Relaxed structures from a DFT study of the etch step *TiF2 + *O + HF(g) + H2O(g) → *TiF2-F + *O-H + H2O(g) (HF splitting its H-F bond over TiF2 and O, with H2O as the proton's relay) on fluorinated anatase TiO2(101), with 5.2 terminal F and 5.2 bridging F per nm²

They can include metastable forms and reference structures, such as a clean host or a free molecule. Learned potentials proposed many of the starting structures, and made any amorphous part.

A slab (F24O84Ti48), relaxed in r2SCAN+rVV10 with the first 42 atoms held:
156
Lattice="11.3252 0 0 0 10.2475 0 0 0 30" pbc="T T F"
F 3.767 3.546 6.002
F 7.538 3.544 6.002
F 11.314 3.545 6
F 1.879 8.669 6.002
F 5.65 8.667 6.001
F 9.429 8.669 6.001
F 3.764 1.224 7.089
F 7.542 1.224 7.09
F 11.317 1.224 7.089
F 1.877 6.347 7.089
F 5.652 6.347 7.089
F 9.429 6.348 7.089
Ti 3.766 3.128 7.697
Ti 7.542 3.128 7.697
Ti 11.317 3.127 7.695
Ti 1.878 8.25 7.697
Ti 5.652 8.25 7.697
Ti 9.428 8.251 7.696
O 1.878 3.411 7.979
O 5.653 3.412 7.982
O 9.428 3.411 7.98
O 3.765 8.535 7.982
O 7.541 8.535 7.98
O 11.316 8.536 7.98
O 3.765 4.921 8.495
O 7.541 4.921 8.493
O 11.316 4.92 8.493
O 1.878 10.044 8.495
O 5.653 10.044 8.493
O 9.428 10.045 8.494
Ti 3.766 0.142 8.724
Ti 7.541 0.141 8.724
Ti 11.317 0.142 8.724
Ti 1.879 5.265 8.725
Ti 5.654 5.265 8.725
Ti 9.43 5.266 8.725
O 3.767 1.957 9.402
O 7.542 1.957 9.403
O 11.316 1.958 9.403
O 1.879 7.081 9.402
O 5.655 7.081 9.403
O 9.43 7.081 9.403
O 1.877 4.924 10.568
O 5.654 4.925 10.567
O 9.428 4.925 10.567
O 3.766 10.049 10.567
O 7.54 10.049 10.567
O 11.315 10.049 10.567
Ti 3.766 1.676 11.264
Ti 7.541 1.676 11.264
Ti 11.316 1.676 11.264
Ti 1.878 6.799 11.266
Ti 5.653 6.8 11.265
Ti 9.427 6.8 11.265
O 1.879 2.019 11.468
O 5.654 2.019 11.468
O 9.429 2.019 11.468
O 3.766 7.143 11.468
O 7.542 7.142 11.468
O 11.317 7.143 11.469
O 3.766 3.509 12.024
O 7.541 3.509 12.024
O 11.316 3.509 12.025
O 1.879 8.633 12.025
O 5.654 8.632 12.025
O 9.429 8.632 12.024
Ti 1.879 3.854 12.222
Ti 5.654 3.854 12.222
Ti 9.429 3.855 12.221
Ti 3.766 8.979 12.221
Ti 7.541 8.979 12.222
Ti 11.316 8.978 12.22
O 3.766 0.589 12.906
O 7.541 0.588 12.907
O 11.317 0.589 12.907
O 1.88 5.712 12.907
O 5.654 5.712 12.907
O 9.429 5.712 12.907
O 1.878 3.554 14.094
O 5.653 3.555 14.095
O 9.428 3.555 14.095
O 3.766 8.679 14.094
O 7.541 8.678 14.094
O 11.316 8.679 14.094
Ti 3.766 0.285 14.774
Ti 7.541 0.287 14.775
Ti 11.316 0.285 14.773
Ti 1.878 5.41 14.774
Ti 5.653 5.41 14.775
Ti 9.428 5.409 14.775
O 1.879 0.634 14.977
O 5.654 0.633 14.976
O 9.429 0.634 14.976
O 3.766 5.758 14.977
O 7.541 5.758 14.977
O 11.317 5.757 14.976
O 3.767 2.121 15.537
O 7.541 2.121 15.537
O 11.316 2.122 15.537
O 1.878 7.245 15.537
O 5.653 7.245 15.537
O 9.429 7.245 15.538
Ti 1.879 2.458 15.748
Ti 5.654 2.459 15.75
Ti 9.43 2.459 15.748
Ti 3.768 7.583 15.749
Ti 7.542 7.583 15.748
Ti 11.317 7.583 15.749
O 1.879 4.346 16.43
O 5.654 4.346 16.43
O 9.429 4.346 16.43
O 3.766 9.47 16.43
O 7.542 9.47 16.43
O 11.317 9.47 16.43
O 1.878 2.19 17.609
O 5.654 2.189 17.609
O 9.43 2.19 17.609
O 3.766 7.313 17.609
O 7.542 7.314 17.609
O 11.317 7.314 17.609
Ti 1.879 4.032 18.26
Ti 5.655 4.034 18.262
Ti 9.429 4.032 18.261
Ti 3.766 9.157 18.261
Ti 7.542 9.156 18.261
Ti 11.317 9.156 18.261
O 3.766 4.364 18.512
O 7.542 4.364 18.512
O 11.317 4.364 18.513
O 1.879 9.488 18.512
O 5.654 9.488 18.512
O 9.429 9.488 18.512
O 3.766 0.754 19.03
O 7.542 0.755 19.03
O 11.317 0.754 19.03
O 1.879 5.878 19.031
O 5.654 5.878 19.028
O 9.429 5.878 19.03
Ti 1.877 1.033 19.327
Ti 5.653 1.034 19.326
Ti 9.427 1.033 19.327
Ti 3.764 6.157 19.327
Ti 7.541 6.158 19.326
Ti 11.315 6.157 19.327
F 1.878 2.936 19.908
F 5.654 2.938 19.907
F 9.429 2.936 19.908
F 3.766 8.06 19.907
F 7.541 8.061 19.908
F 11.316 8.061 19.907
F 1.879 0.609 21.02
F 5.653 0.612 21.019
F 9.43 0.609 21.02
F 3.768 5.733 21.019
F 7.541 5.734 21.019
F 11.316 5.733 21.02

A slab (F25H3O85Ti48), relaxed in r2SCAN+rVV10 with the first 42 atoms held:
161
Lattice="11.3252 0 0 0 10.2475 0 0 0 30" pbc="T T F"
F 3.767 3.546 6.002
F 7.538 3.544 6.002
F 11.314 3.545 6
F 1.879 8.669 6.002
F 5.65 8.667 6.001
F 9.429 8.669 6.001
F 3.764 1.224 7.089
F 7.542 1.224 7.09
F 11.317 1.224 7.089
F 1.877 6.347 7.089
F 5.652 6.347 7.089
F 9.429 6.348 7.089
Ti 3.766 3.128 7.697
Ti 7.542 3.128 7.697
Ti 11.317 3.127 7.695
Ti 1.878 8.25 7.697
Ti 5.652 8.25 7.697
Ti 9.428 8.251 7.696
O 1.878 3.411 7.979
O 5.653 3.412 7.982
O 9.428 3.411 7.98
O 3.765 8.535 7.982
O 7.541 8.535 7.98
O 11.316 8.536 7.98
O 3.765 4.921 8.495
O 7.541 4.921 8.493
O 11.316 4.92 8.493
O 1.878 10.044 8.495
O 5.653 10.044 8.493
O 9.428 10.045 8.494
Ti 3.766 0.142 8.724
Ti 7.541 0.141 8.724
Ti 11.317 0.142 8.724
Ti 1.879 5.265 8.725
Ti 5.654 5.265 8.725
Ti 9.43 5.266 8.725
O 3.767 1.957 9.402
O 7.542 1.957 9.403
O 11.316 1.958 9.403
O 1.879 7.081 9.402
O 5.655 7.081 9.403
O 9.43 7.081 9.403
O 1.874 4.923 10.57
O 5.651 4.925 10.569
O 9.427 4.925 10.567
O 3.768 10.049 10.565
O 7.543 10.049 10.566
O 11.317 10.049 10.567
Ti 3.765 1.678 11.263
Ti 7.538 1.678 11.264
Ti 11.314 1.679 11.264
Ti 1.881 6.8 11.267
Ti 5.659 6.795 11.262
Ti 9.429 6.8 11.265
O 1.876 2.023 11.468
O 5.65 2.021 11.468
O 9.427 2.021 11.467
O 3.769 7.14 11.467
O 7.544 7.142 11.469
O 11.319 7.141 11.47
O 3.762 3.508 12.032
O 7.538 3.51 12.025
O 11.314 3.51 12.028
O 1.881 8.632 12.019
O 5.657 8.632 12.02
O 9.431 8.633 12.024
Ti 1.876 3.857 12.221
Ti 5.651 3.851 12.237
Ti 9.424 3.854 12.222
Ti 3.772 8.975 12.216
Ti 7.543 8.981 12.223
Ti 11.319 8.979 12.216
O 3.762 0.586 12.901
O 7.531 0.593 12.904
O 11.312 0.59 12.903
O 1.89 5.713 12.912
O 5.663 5.713 12.911
O 9.436 5.713 12.906
O 1.865 3.557 14.103
O 5.649 3.555 14.103
O 9.415 3.554 14.094
O 0.002 8.681 14.093
O 3.772 8.674 14.088
O 7.545 8.687 14.093
Ti 3.76 0.288 14.765
Ti 7.53 0.297 14.775
Ti 11.308 0.294 14.77
Ti 1.888 5.412 14.782
Ti 5.668 5.404 14.773
Ti 9.435 5.416 14.775
O 1.87 0.64 14.969
O 5.644 0.635 14.98
O 9.422 0.654 14.959
O 0.004 5.765 14.975
O 3.777 5.757 14.983
O 7.55 5.757 14.988
O 3.755 2.122 15.524
O 1.888 7.246 15.546
O 5.663 7.249 15.532
O 9.437 7.248 15.536
O 7.529 2.122 15.567
O 11.314 2.122 15.555
Ti 1.874 2.463 15.74
Ti 9.419 2.467 15.747
Ti 0.001 7.591 15.738
Ti 3.78 7.583 15.743
Ti 5.636 2.446 15.794
Ti 7.549 7.595 15.753
O 1.913 4.341 16.446
O 5.667 4.342 16.439
O 9.478 4.352 16.418
O 3.741 9.47 16.412
O 7.543 9.485 16.42
O 11.285 9.479 16.419
O 1.901 2.178 17.619
O 5.572 2.189 17.638
O 9.416 2.209 17.612
O 0.003 7.334 17.609
O 3.798 7.319 17.616
O 7.539 7.344 17.606
Ti 3.782 9.177 18.241
Ti 1.912 4.039 18.282
Ti 5.698 4.006 18.255
Ti 9.453 4.054 18.254
Ti 7.477 9.22 18.263
Ti 11.276 9.181 18.252
O 7.581 4.438 18.425
O 0.021 4.372 18.519
O 1.856 9.529 18.469
O 5.625 9.542 18.462
O 9.399 9.532 18.505
O 3.81 4.331 18.586
O 11.291 0.785 19.019
O 1.916 5.879 19.001
O 5.676 5.883 19.042
O 9.466 5.902 19.027
O 3.76 0.719 19.091
O 7.496 0.789 19.055
Ti 1.809 1.038 19.264
Ti 9.345 1.06 19.317
Ti 0.024 6.176 19.3
Ti 3.814 6.165 19.311
Ti 7.57 6.195 19.287
Ti 5.555 1.049 19.614
F 1.865 2.925 19.918
F 6.065 2.925 19.881
F 9.4 2.975 19.901
F 3.748 8.103 19.91
F 7.53 8.095 19.888
F 11.322 8.095 19.897
F 5.943 10.161 20.933
F 1.778 0.55 21.006
F 9.421 0.655 21.021
F 0.054 5.788 21.008
F 3.775 5.827 21.032
F 7.576 5.768 20.988
F 4.509 1.814 21.205
H 4.178 1.001 21.926
H 2.866 10.207 22.219
H 4.29 9.564 22.397
O 3.756 0.096 22.604

A slab (F25H3O85Ti48), relaxed in r2SCAN+rVV10 with the first 42 atoms held:
161
Lattice="11.3252 0 0 0 10.2475 0 0 0 30" pbc="T T F"
F 3.767 3.546 6.002
F 7.538 3.544 6.002
F 11.314 3.545 6
F 1.879 8.669 6.002
F 5.65 8.667 6.001
F 9.429 8.669 6.001
F 3.764 1.224 7.089
F 7.542 1.224 7.09
F 11.317 1.224 7.089
F 1.877 6.347 7.089
F 5.652 6.347 7.089
F 9.429 6.348 7.089
Ti 3.766 3.128 7.697
Ti 7.542 3.128 7.697
Ti 11.317 3.127 7.695
Ti 1.878 8.25 7.697
Ti 5.652 8.25 7.697
Ti 9.428 8.251 7.696
O 1.878 3.411 7.979
O 5.653 3.412 7.982
O 9.428 3.411 7.98
O 3.765 8.535 7.982
O 7.541 8.535 7.98
O 11.316 8.536 7.98
O 3.765 4.921 8.495
O 7.541 4.921 8.493
O 11.316 4.92 8.493
O 1.878 10.044 8.495
O 5.653 10.044 8.493
O 9.428 10.045 8.494
Ti 3.766 0.142 8.724
Ti 7.541 0.141 8.724
Ti 11.317 0.142 8.724
Ti 1.879 5.265 8.725
Ti 5.654 5.265 8.725
Ti 9.43 5.266 8.725
O 3.767 1.957 9.402
O 7.542 1.957 9.403
O 11.316 1.958 9.403
O 1.879 7.081 9.402
O 5.655 7.081 9.403
O 9.43 7.081 9.403
O 1.878 4.924 10.569
O 5.653 4.925 10.569
O 9.429 4.925 10.566
O 3.767 10.049 10.566
O 7.541 10.048 10.566
O 11.316 10.049 10.566
Ti 3.766 1.676 11.264
Ti 7.54 1.677 11.265
Ti 11.317 1.677 11.264
Ti 1.879 6.799 11.266
Ti 5.654 6.799 11.265
Ti 9.429 6.8 11.265
O 1.88 2.021 11.468
O 5.653 2.021 11.468
O 9.429 2.02 11.467
O 3.766 7.142 11.467
O 7.541 7.143 11.469
O 11.317 7.142 11.469
O 3.766 3.508 12.03
O 7.541 3.509 12.025
O 11.317 3.509 12.024
O 1.879 8.632 12.022
O 5.654 8.632 12.023
O 9.429 8.633 12.024
Ti 1.879 3.855 12.225
Ti 5.653 3.855 12.226
Ti 9.429 3.854 12.22
Ti 3.767 8.976 12.22
Ti 7.541 8.979 12.22
Ti 11.317 8.979 12.22
O 3.766 0.586 12.904
O 7.539 0.59 12.904
O 11.318 0.59 12.905
O 1.882 5.713 12.909
O 5.653 5.713 12.91
O 9.429 5.712 12.905
O 1.875 3.557 14.099
O 5.657 3.557 14.1
O 9.429 3.553 14.091
O 3.767 8.675 14.093
O 7.54 8.681 14.093
O 11.319 8.681 14.092
Ti 3.766 0.285 14.77
Ti 7.539 0.291 14.773
Ti 11.317 0.292 14.773
Ti 1.879 5.408 14.778
Ti 5.655 5.407 14.777
Ti 9.429 5.414 14.774
O 1.879 0.634 14.977
O 5.653 0.633 14.977
O 9.428 0.645 14.967
O 3.767 5.758 14.981
O 7.54 5.759 14.979
O 11.319 5.759 14.977
O 3.766 2.123 15.517
O 1.88 7.246 15.54
O 5.654 7.246 15.54
O 9.429 7.246 15.535
O 7.536 2.122 15.551
O 11.321 2.12 15.553
Ti 9.428 2.464 15.742
Ti 3.767 7.582 15.75
Ti 7.54 7.587 15.746
Ti 11.318 7.586 15.745
Ti 1.885 2.457 15.756
Ti 5.648 2.456 15.76
O 1.889 4.344 16.44
O 5.644 4.343 16.441
O 9.431 4.35 16.417
O 3.766 9.47 16.427
O 7.547 9.476 16.424
O 11.309 9.474 16.421
O 1.93 2.183 17.615
O 5.606 2.182 17.616
O 9.425 2.203 17.606
O 3.768 7.315 17.617
O 7.538 7.327 17.607
O 11.321 7.325 17.605
Ti 1.877 4.027 18.27
Ti 5.658 4.023 18.269
Ti 9.429 4.05 18.253
Ti 3.766 9.158 18.256
Ti 7.535 9.179 18.258
Ti 11.321 9.18 18.255
O 7.547 4.4 18.471
O 11.311 4.398 18.473
O 1.882 9.513 18.494
O 5.65 9.517 18.496
O 9.428 9.502 18.512
O 3.768 4.323 18.584
O 7.539 0.766 19.025
O 11.319 0.772 18.994
O 1.888 5.875 19.026
O 5.646 5.875 19.027
O 9.43 5.896 19.032
O 3.765 0.737 19.081
Ti 9.43 1.048 19.307
Ti 3.768 6.151 19.338
Ti 7.54 6.174 19.307
Ti 11.318 6.174 19.305
Ti 1.884 1.046 19.355
Ti 5.644 1.043 19.372
F 1.669 2.923 19.898
F 5.872 2.92 19.9
F 9.426 2.961 19.896
F 0.007 8.083 19.897
F 3.767 8.077 19.911
F 7.52 8.081 19.901
F 1.752 0.478 21.021
F 5.751 0.456 21.03
F 9.466 0.64 21.009
F 0.001 5.759 21.004
F 3.768 5.795 21.045
F 7.535 5.753 21.004
F 3.78 2.373 21.332
H 3.757 1.735 22.065
H 4.434 0.023 22.874
H 2.902 0.118 22.857
O 3.699 0.606 23.093

A slab (F25H3O85Ti48), relaxed in r2SCAN+rVV10 with the first 42 atoms held:
161
Lattice="11.3252 0 0 0 10.2475 0 0 0 30" pbc="T T F"
F 3.767 3.546 6.002
F 7.538 3.544 6.002
F 11.314 3.545 6
F 1.879 8.669 6.002
F 5.65 8.667 6.001
F 9.429 8.669 6.001
F 3.764 1.224 7.089
F 7.542 1.224 7.09
F 11.317 1.224 7.089
F 1.877 6.347 7.089
F 5.652 6.347 7.089
F 9.429 6.348 7.089
Ti 3.766 3.128 7.697
Ti 7.542 3.128 7.697
Ti 11.317 3.127 7.695
Ti 1.878 8.25 7.697
Ti 5.652 8.25 7.697
Ti 9.428 8.251 7.696
O 1.878 3.411 7.979
O 5.653 3.412 7.982
O 9.428 3.411 7.98
O 3.765 8.535 7.982
O 7.541 8.535 7.98
O 11.316 8.536 7.98
O 3.765 4.921 8.495
O 7.541 4.921 8.493
O 11.316 4.92 8.493
O 1.878 10.044 8.495
O 5.653 10.044 8.493
O 9.428 10.045 8.494
Ti 3.766 0.142 8.724
Ti 7.541 0.141 8.724
Ti 11.317 0.142 8.724
Ti 1.879 5.265 8.725
Ti 5.654 5.265 8.725
Ti 9.43 5.266 8.725
O 3.767 1.957 9.402
O 7.542 1.957 9.403
O 11.316 1.958 9.403
O 1.879 7.081 9.402
O 5.655 7.081 9.403
O 9.43 7.081 9.403
O 1.88 4.926 10.566
O 5.657 4.925 10.57
O 9.429 4.926 10.568
O 3.765 10.048 10.566
O 7.539 10.048 10.567
O 11.314 10.048 10.567
Ti 3.768 1.677 11.264
Ti 7.544 1.676 11.264
Ti 11.318 1.677 11.264
Ti 1.875 6.799 11.263
Ti 5.652 6.801 11.265
Ti 9.427 6.799 11.264
O 1.882 2.019 11.469
O 5.656 2.02 11.469
O 9.43 2.019 11.469
O 3.764 7.144 11.466
O 7.539 7.141 11.47
O 11.314 7.145 11.468
O 3.771 3.509 12.025
O 7.543 3.509 12.025
O 11.317 3.509 12.022
O 1.876 8.634 12.027
O 5.653 8.632 12.023
O 9.426 8.633 12.025
Ti 1.881 3.851 12.228
Ti 5.657 3.856 12.219
Ti 9.432 3.854 12.223
Ti 3.763 8.978 12.219
Ti 7.539 8.979 12.22
Ti 11.314 8.98 12.223
O 3.775 0.586 12.904
O 7.545 0.589 12.907
O 11.321 0.59 12.905
O 1.871 5.718 12.903
O 5.645 5.711 12.913
O 9.423 5.712 12.909
O 1.885 3.563 14.087
O 5.669 3.553 14.101
O 9.433 3.553 14.096
O 3.766 8.676 14.094
O 7.533 8.678 14.096
O 11.305 8.683 14.097
Ti -0.001 0.291 14.775
Ti 3.77 0.283 14.771
Ti 7.55 0.288 14.774
Ti 1.867 5.411 14.764
Ti 5.645 5.412 14.78
Ti 9.423 5.411 14.777
O 1.887 0.628 14.97
O 5.663 0.631 14.977
O 9.433 0.64 14.971
O 3.759 5.759 14.982
O 7.531 5.762 14.979
O 11.307 5.76 14.983
O 3.78 2.123 15.513
O 11.322 2.123 15.537
O 5.645 7.243 15.549
O 9.422 7.244 15.546
O 1.87 7.252 15.528
O 7.544 2.117 15.56
Ti 5.657 2.458 15.735
Ti 3.755 7.584 15.747
Ti 7.534 7.586 15.747
Ti 1.892 2.445 15.768
Ti 9.439 2.459 15.751
Ti 11.31 7.593 15.754
O 5.631 4.334 16.441
O 9.388 4.343 16.425
O 1.859 4.352 16.419
O 0.004 9.485 16.433
O 3.779 9.473 16.432
O 7.564 9.473 16.428
O 1.936 2.191 17.59
O 5.626 2.167 17.624
O 9.463 2.191 17.618
O 0 7.337 17.611
O 3.734 7.315 17.612
O 7.531 7.326 17.613
Ti 1.842 3.974 18.222
Ti 5.622 4.039 18.274
Ti 9.414 4.038 18.259
Ti 0.051 9.194 18.272
Ti 3.741 9.157 18.26
Ti 7.58 9.179 18.261
O 3.722 4.327 18.544
O 7.515 4.35 18.529
O 11.289 4.401 18.451
O 1.905 9.509 18.503
O 5.666 9.528 18.481
O 9.461 9.533 18.501
O 7.562 0.781 19.017
O 1.859 5.877 19.042
O 5.621 5.866 18.998
O 9.4 5.883 19.023
O 0.05 0.76 19.138
O 3.754 0.71 19.166
Ti 5.716 1.034 19.256
Ti 9.516 1.048 19.336
Ti 3.712 6.145 19.316
Ti 7.516 6.162 19.3
Ti 11.301 6.171 19.3
Ti 1.965 0.954 19.737
F 1.599 2.895 19.881
F 5.6 2.93 19.925
F 9.455 2.957 19.913
F 3.802 8.044 19.912
F 7.544 8.085 19.896
F 11.3 8.068 19.897
F 5.785 0.597 21.02
F 9.389 0.633 21.032
F 3.757 5.674 21.011
F 11.288 5.73 20.995
F 7.485 5.777 21.006
F 1.65 10.033 21.004
O 2.88 1.773 21.5
H 3.308 2.637 21.498
H 3.344 1.184 22.138
H 5.049 0.244 22.394
F 4.352 0.253 23.033

A slab (F25H3O85Ti48), relaxed in r2SCAN+rVV10 with the first 42 atoms held:
161
Lattice="11.3252 0 0 0 10.2475 0 0 0 30" pbc="T T F"
F 3.767 3.546 6.002
F 7.538 3.544 6.002
F 11.314 3.545 6
F 1.879 8.669 6.002
F 5.65 8.667 6.001
F 9.429 8.669 6.001
F 3.764 1.224 7.089
F 7.542 1.224 7.09
F 11.317 1.224 7.089
F 1.877 6.347 7.089
F 5.652 6.347 7.089
F 9.429 6.348 7.089
Ti 3.766 3.128 7.697
Ti 7.542 3.128 7.697
Ti 11.317 3.127 7.695
Ti 1.878 8.25 7.697
Ti 5.652 8.25 7.697
Ti 9.428 8.251 7.696
O 1.878 3.411 7.979
O 5.653 3.412 7.982
O 9.428 3.411 7.98
O 3.765 8.535 7.982
O 7.541 8.535 7.98
O 11.316 8.536 7.98
O 3.765 4.921 8.495
O 7.541 4.921 8.493
O 11.316 4.92 8.493
O 1.878 10.044 8.495
O 5.653 10.044 8.493
O 9.428 10.045 8.494
Ti 3.766 0.142 8.724
Ti 7.541 0.141 8.724
Ti 11.317 0.142 8.724
Ti 1.879 5.265 8.725
Ti 5.654 5.265 8.725
Ti 9.43 5.266 8.725
O 3.767 1.957 9.402
O 7.542 1.957 9.403
O 11.316 1.958 9.403
O 1.879 7.081 9.402
O 5.655 7.081 9.403
O 9.43 7.081 9.403
O 1.878 4.925 10.567
O 5.654 4.925 10.567
O 9.429 4.925 10.567
O 3.767 10.048 10.567
O 7.54 10.048 10.568
O 11.315 10.049 10.567
Ti 3.766 1.676 11.264
Ti 7.542 1.675 11.265
Ti 11.316 1.676 11.264
Ti 1.878 6.801 11.265
Ti 5.655 6.8 11.264
Ti 9.428 6.8 11.265
O 1.879 2.019 11.468
O 5.654 2.018 11.469
O 9.429 2.018 11.468
O 3.767 7.144 11.467
O 7.541 7.144 11.468
O 11.316 7.144 11.468
O 3.766 3.509 12.023
O 7.541 3.508 12.023
O 11.316 3.509 12.024
O 1.879 8.633 12.024
O 5.654 8.633 12.027
O 9.428 8.633 12.028
Ti 1.878 3.855 12.219
Ti 5.654 3.854 12.221
Ti 9.429 3.854 12.222
Ti 3.767 8.978 12.219
Ti 7.541 8.982 12.223
Ti 11.316 8.979 12.223
O 3.766 0.588 12.907
O 7.542 0.589 12.909
O 11.316 0.589 12.907
O 1.879 5.714 12.905
O 5.655 5.712 12.906
O 9.427 5.712 12.906
O 1.879 3.557 14.093
O 5.656 3.554 14.093
O 9.427 3.554 14.093
O 3.764 8.677 14.094
O 7.54 8.681 14.099
O 11.319 8.679 14.095
Ti 3.767 0.287 14.774
Ti 7.542 0.284 14.78
Ti 11.316 0.285 14.775
Ti 1.878 5.414 14.774
Ti 5.655 5.41 14.773
Ti 9.428 5.41 14.773
O 1.879 0.633 14.979
O 5.654 0.633 14.977
O 9.429 0.633 14.978
O 3.767 5.762 14.972
O 7.541 5.757 14.98
O 11.316 5.759 14.974
O 3.767 2.121 15.536
O 7.542 2.122 15.537
O 11.316 2.122 15.536
O 1.878 7.246 15.542
O 5.654 7.245 15.54
O 9.428 7.246 15.534
Ti 1.878 2.462 15.742
Ti 5.655 2.457 15.749
Ti 3.768 7.584 15.743
Ti 7.542 7.586 15.75
Ti 9.429 2.458 15.751
Ti 11.314 7.582 15.752
O 5.645 4.343 16.425
O 9.435 4.346 16.427
O 1.881 4.351 16.427
O 3.773 9.468 16.426
O 7.544 9.473 16.442
O 11.309 9.468 16.43
O 1.876 2.197 17.602
O 5.66 2.188 17.61
O 9.426 2.19 17.612
O 3.767 7.315 17.611
O 7.548 7.311 17.607
O 11.307 7.311 17.61
Ti 1.874 4.032 18.257
Ti 5.655 4.031 18.256
Ti 9.432 4.028 18.257
Ti 3.768 9.175 18.261
Ti 7.545 9.158 18.279
Ti 11.314 9.162 18.264
O 3.764 4.365 18.515
O 7.543 4.365 18.492
O 11.317 4.369 18.509
O 1.878 9.484 18.507
O 5.66 9.494 18.527
O 9.427 9.492 18.535
O 3.76 0.764 18.989
O 11.323 0.76 19.004
O 1.879 5.881 19.03
O 5.654 5.879 19.004
O 9.427 5.873 19.047
O 7.542 0.751 19.09
Ti 1.877 1.035 19.315
Ti 5.655 1.037 19.342
Ti 3.766 6.166 19.287
Ti 7.543 6.153 19.306
Ti 11.316 6.162 19.329
Ti 9.433 1.037 19.356
F 1.875 2.936 19.904
F 5.664 2.95 19.906
F 9.423 2.952 19.907
F 7.539 8.033 19.892
F 0 8.063 19.908
F 3.767 8.081 19.905
F 1.897 0.603 21.006
F 5.509 0.642 21.027
F 9.559 0.664 21.041
F 0.003 5.735 21.021
F 7.48 5.714 21.013
F 3.809 5.802 21.012
F 7.585 9.423 22.217
H 6.064 6.725 22.318
H 4.832 7.646 22.274
H 6.877 8.802 22.329
O 5.766 7.623 22.497

A slab (F25HO84Ti48), relaxed in r2SCAN+rVV10 with the first 42 atoms held:
158
Lattice="11.3252 0 0 0 10.2475 0 0 0 30" pbc="T T F"
F 3.767 3.546 6.002
F 7.538 3.544 6.002
F 11.314 3.545 6
F 1.879 8.669 6.002
F 5.65 8.667 6.001
F 9.429 8.669 6.001
F 3.764 1.224 7.089
F 7.542 1.224 7.09
F 11.317 1.224 7.089
F 1.877 6.347 7.089
F 5.652 6.347 7.089
F 9.429 6.348 7.089
Ti 3.766 3.128 7.697
Ti 7.542 3.128 7.697
Ti 11.317 3.127 7.695
Ti 1.878 8.25 7.697
Ti 5.652 8.25 7.697
Ti 9.428 8.251 7.696
O 1.878 3.411 7.979
O 5.653 3.412 7.982
O 9.428 3.411 7.98
O 3.765 8.535 7.982
O 7.541 8.535 7.98
O 11.316 8.536 7.98
O 3.765 4.921 8.495
O 7.541 4.921 8.493
O 11.316 4.92 8.493
O 1.878 10.044 8.495
O 5.653 10.044 8.493
O 9.428 10.045 8.494
Ti 3.766 0.142 8.724
Ti 7.541 0.141 8.724
Ti 11.317 0.142 8.724
Ti 1.879 5.265 8.725
Ti 5.654 5.265 8.725
Ti 9.43 5.266 8.725
O 3.767 1.957 9.402
O 7.542 1.957 9.403
O 11.316 1.958 9.403
O 1.879 7.081 9.402
O 5.655 7.081 9.403
O 9.43 7.081 9.403
O 1.88 4.925 10.565
O 5.659 4.926 10.569
O 9.431 4.924 10.567
O 3.764 10.049 10.57
O 7.537 10.049 10.568
O 11.314 10.05 10.568
Ti 3.77 1.678 11.26
Ti 7.545 1.676 11.262
Ti 11.319 1.677 11.263
Ti 1.877 6.803 11.265
Ti 5.649 6.795 11.26
Ti 9.426 6.801 11.264
O 1.882 2.017 11.466
O 5.659 2.017 11.469
O 9.431 2.02 11.467
O 3.763 7.147 11.471
O 7.536 7.141 11.47
O 11.314 7.145 11.469
O 3.771 3.51 12.015
O 7.545 3.508 12.028
O 11.319 3.509 12.026
O 1.876 8.635 12.029
O 5.65 8.632 12.032
O 9.425 8.633 12.021
Ti 5.658 3.843 12.238
Ti 1.884 3.852 12.217
Ti 9.432 3.855 12.222
Ti 3.764 8.981 12.231
Ti 7.536 8.974 12.224
Ti 11.312 8.979 12.223
O 3.781 0.6 12.908
O 7.552 0.59 12.908
O 11.321 0.594 12.909
O 1.87 5.712 12.899
O 5.636 5.709 12.908
O 9.419 5.712 12.904
O 5.657 3.547 14.105
O 1.907 3.551 14.085
O 9.436 3.558 14.098
O 3.753 8.701 14.108
O 7.537 8.681 14.096
O 11.303 8.685 14.092
Ti -0.001 0.293 14.774
Ti 3.788 0.313 14.771
Ti 7.545 0.287 14.766
Ti 1.867 5.423 14.766
Ti 5.633 5.397 14.76
Ti 9.42 5.414 14.771
O 1.896 0.645 14.981
O 9.432 0.624 15
O 5.67 0.658 14.975
O 3.753 5.759 14.99
O 7.524 5.752 14.965
O 11.301 5.764 14.964
O 7.553 2.126 15.539
O 11.319 2.124 15.533
O 5.638 7.237 15.545
O 1.866 7.255 15.518
O 9.418 7.25 15.521
O 3.786 2.128 15.595
Ti 1.889 2.47 15.739
Ti 7.517 7.556 15.747
Ti 11.301 7.584 15.745
Ti 5.684 2.454 15.828
Ti 9.435 2.463 15.753
Ti 3.758 7.586 15.763
O 5.639 4.345 16.43
O 1.801 4.356 16.398
O 9.393 4.355 16.439
O 0.029 9.475 16.422
O 3.866 9.507 16.442
O 7.487 9.456 16.437
O 1.869 2.224 17.607
O 9.418 2.196 17.611
O 7.573 7.266 17.592
O 11.295 7.321 17.606
O 3.698 7.35 17.599
O 5.768 2.224 17.694
Ti 1.832 4.073 18.233
Ti 7.664 9.115 18.229
Ti 9.395 4.037 18.266
Ti 5.575 4.093 18.257
O 3.694 4.519 18.335
Ti 0.032 9.168 18.253
Ti 3.738 9.251 18.254
O 11.283 4.393 18.497
O 1.901 9.525 18.501
O 9.482 9.468 18.486
O 7.492 4.332 18.579
O 5.696 9.224 18.73
O 7.579 0.657 18.942
O 0.008 0.753 19.031
O 3.807 0.763 19.004
O 5.624 5.92 19.026
O 9.392 5.866 19.047
O 1.819 5.907 19.065
Ti 9.498 1.05 19.332
Ti 1.993 1.093 19.317
Ti 3.694 6.216 19.289
Ti 11.269 6.176 19.347
Ti 7.506 6.128 19.356
Ti 5.943 1.338 19.656
H 5.673 8.936 19.661
F 9.53 2.928 19.908
F 1.94 2.997 19.885
F 5.042 3.072 19.86
F 7.635 8.033 19.919
F 0.021 8.077 19.907
F 3.712 8.1 19.911
F 7.045 2.223 20.719
F 5.484 0.232 20.958
F 9.418 0.564 21.004
F 1.916 0.681 21.012
F 3.748 5.732 20.97
F 11.248 5.746 21.037
F 7.482 5.724 21.051
